Relaxed point defects in Co5Pt4 (I4/mmm)

Each is one defect in a periodic cell, named by the atoms that it adds and removes. Nearby atoms may have rearranged, and its site needn't be the most stable one. Unless it was free, the lattice is the bulk crystal's, which may come from another functional.

One Co vacancy (Co39Pt32, net moment 90.7 μB), relaxed in r2SCAN:
71
Lattice="-7.8597 0 7.5874 0 7.8597 7.5874 -15.7194 15.7194 15.1748" pbc="T T T"
Co -1.276 1.265 1.898
Co -2.703 2.704 3.789
Co -3.91 3.95 5.559
Co -5.131 5.091 7.587
Co -2.649 5.21 7.587
Pt -7.795 5.323 7.587
Pt -5.353 7.823 7.587
Co -0.007 7.853 7.587
Pt -6.398 3.844 9.438
Pt -9.258 3.966 9.479
Pt -3.896 6.449 9.475
Co -9.074 6.646 9.473
Co -6.592 6.583 9.484
Co -9.137 9.127 9.484
Co -6.666 9.053 9.482
Pt -3.974 9.28 9.482
Co -10.543 5.176 11.382
Pt -7.813 5.328 11.369
Pt -5.347 7.831 11.385
Pt -10.391 7.907 11.369
Co -7.866 7.853 11.393
Pt -7.889 10.373 11.385
Co -5.187 10.532 11.386
Co -10.562 10.564 11.386
Pt -11.756 6.449 13.287
Co -9.075 6.645 13.25
Co -6.684 9.035 13.275
Co -9.135 9.125 13.277
Pt -11.833 9.28 13.28
Pt -6.398 11.704 13.324
Co -11.774 11.805 13.258
Pt -9.258 11.826 13.284
Pt -10.38 7.901 15.175
Pt -7.874 10.364 15.175
Co -13.052 10.527 15.175
Co -10.551 10.572 15.175
Co -13.007 13.028 15.175
Co -10.51 13.069 15.175
Pt -15.678 13.199 15.175
Pt -13.215 15.705 15.175
Co -7.872 15.707 15.175
Pt -11.875 17.181 17.025
Pt -14.299 11.746 17.069
Pt -17.13 11.823 17.063
Co -11.774 11.805 17.091
Pt -11.753 14.321 17.066
Co -14.454 14.444 17.072
Co -16.934 14.504 17.099
Co -14.544 16.895 17.074
Co -18.403 13.036 18.967
Co -13.015 13.017 18.964
Pt -15.672 13.188 18.981
Co -15.726 15.713 18.957
Pt -13.206 15.69 18.965
Pt -18.251 15.766 18.981
Pt -15.748 18.232 18.965
Co -13.047 18.392 18.963
Pt -19.613 14.321 20.871
Co -14.452 14.442 20.866
Co -16.933 14.505 20.876
Co -14.526 16.913 20.867
Co -16.997 16.987 20.866
Pt -19.735 17.181 20.912
Pt -14.299 19.605 20.868
Pt -17.13 19.683 20.874
Pt -18.256 15.784 22.762
Pt -15.756 18.226 22.762
Co -18.488 18.448 22.762
Co -19.629 19.67 24.79
Co -20.875 20.876 26.56
Co -22.314 22.303 28.452
